Relaxed structures: Pm-3m LaZn(110) on Pm-3m NdHg(110)

1 cell of LaZn(110) on 1 of NdHg(110), with [001] along [001]; the film is strained by +1.7% and +1.7% in the plane and −1.5% along its normal. The learned potential PET-MAD placed the film on the substrate, for up to three pairs of terminations. DFT then relaxed up to 6 Å on each side of the interface, with the rest of the substrate held and the rest of the film rigid, and the same atoms of each slab alone.

The interface (5 Hg, 5 La, 5 Nd and 5 Zn atoms), relaxed in r2SCAN+rVV10:
20
Lattice="3.8 0 0 0 5.3741 0 0 0 38.4" pbc="T T F"
Nd 3.796 5.356 7.076
Hg 1.896 2.67 7.321
Hg 1.909 5.372 9.772
Nd 0.001 2.682 10.056
Nd 0 0 12.781
Hg 1.9 2.687 12.781
Hg 1.897 0.011 15.483
Nd 3.798 2.698 15.521
Hg 1.893 2.706 18.207
Nd 3.793 0.016 18.302
Zn 1.892 5.373 20.914
La 3.791 2.694 20.971
La 3.792 0.029 23.499
Zn 1.892 2.727 23.516
Zn 1.891 0.006 26.152
La 3.791 2.693 26.152
La 3.795 0.006 28.682
Zn 1.895 2.696 28.806
Zn 1.896 5.366 31.207
La 3.79 2.681 31.278

The slab of Pm-3m NdHg(110) alone (5 Hg and 5 Nd atoms), relaxed in r2SCAN+rVV10:
10
Lattice="3.8 0 0 0 5.3741 0 0 0 25.6" pbc="T T F"
Nd 3.796 5.356 7.107
Hg 1.896 2.67 7.351
Hg 1.909 5.372 9.803
Nd 0.001 2.682 10.087
Nd 0 0 12.812
Hg 1.9 2.687 12.812
Nd 0 2.684 15.477
Hg 1.899 5.369 15.538
Hg 1.899 2.684 18.06
Nd 0 5.371 18.092

The strained slab of Pm-3m LaZn(110) alone (5 La and 5 Zn atoms), relaxed in r2SCAN+rVV10:
10
Lattice="3.8 0 0 0 5.3741 0 0 0 24" pbc="T T F"
Zn 1.884 0 6.913
La 3.784 2.686 6.921
La 3.785 0.024 9.409
Zn 1.884 2.719 9.369
Zn 1.884 0.017 11.998
La 3.784 2.704 11.998
La 3.787 0.017 14.529
Zn 1.887 2.707 14.653
Zn 1.888 0.002 17.053
La 3.782 2.691 17.125
